Relaxed structures from a DFT study of one In atom on free-standing monolayer GaS with one S vacancy in the upper face

They can include metastable forms and reference structures, such as a clean host or a free molecule. Learned potentials proposed many of the starting structures, and made any amorphous part.

A slab (Ga32InS31, net moment 1 μB), relaxed in r2SCAN+rVV10:
64
Lattice="14.3082 0 0 -7.1541 12.3913 0 0 0 19" pbc="T T F"
In 12.362 1.401 6.154
S 7.263 12.113 7.068
S 5.218 9.156 7.574
S 1.649 9.175 7.745
S 3.39 12.329 7.686
S 8.903 3.141 7.826
S 7.119 6.161 7.821
S -5.293 9.174 7.772
S -3.621 12.383 7.829
S -0.146 12.378 7.815
S 1.645 3.051 7.893
S 5.276 3.074 7.917
S 3.472 6.09 7.896
S 10.735 6.098 7.861
S -1.846 9.226 7.897
S -0.108 6.034 7.977
Ga 7.065 10.283 8.392
Ga 1.476 0.817 8.567
Ga 3.484 10.294 8.661
Ga 8.869 1.013 8.779
S 12.394 2.74 8.765
Ga 5.299 7.2 8.829
Ga 7.098 4.116 8.925
Ga 1.693 7.183 8.93
Ga 8.934 7.16 8.897
Ga -3.618 10.343 8.912
Ga -0.041 10.306 8.873
Ga 5.274 1 8.969
Ga 3.461 4.037 8.998
Ga -1.854 7.169 8.998
Ga 10.574 4.153 9.099
Ga 0.007 4.045 9.197
Ga 0.299 0.328 10.628
Ga 12.525 1.434 10.853
Ga 7.153 10.301 10.953
Ga 3.588 10.399 11.079
Ga 8.893 1.127 11.209
Ga 5.358 7.301 11.259
Ga 8.935 7.252 11.338
Ga 0.015 10.369 11.31
Ga 5.392 1.07 11.411
Ga 7.139 4.173 11.367
Ga -1.823 7.252 11.436
Ga 1.768 7.31 11.365
Ga -3.59 10.406 11.36
Ga 3.556 4.158 11.45
Ga 10.625 4.267 11.52
Ga 0.066 4.207 11.622
S 10.871 0.178 11.947
Ga 1.83 1.081 12.231
S 5.402 9.445 12.187
S 1.865 9.419 12.348
S 8.838 9.389 12.269
S 7.222 0.034 12.397
S 12.468 3.162 12.447
S 3.596 6.293 12.393
S 7.113 6.269 12.391
S -1.789 9.354 12.411
S 5.372 3.141 12.473
S 8.87 3.103 12.485
S -3.636 6.323 12.579
S 0.006 6.329 12.554
S -3.392 12.359 12.685
S 1.872 3.305 12.846
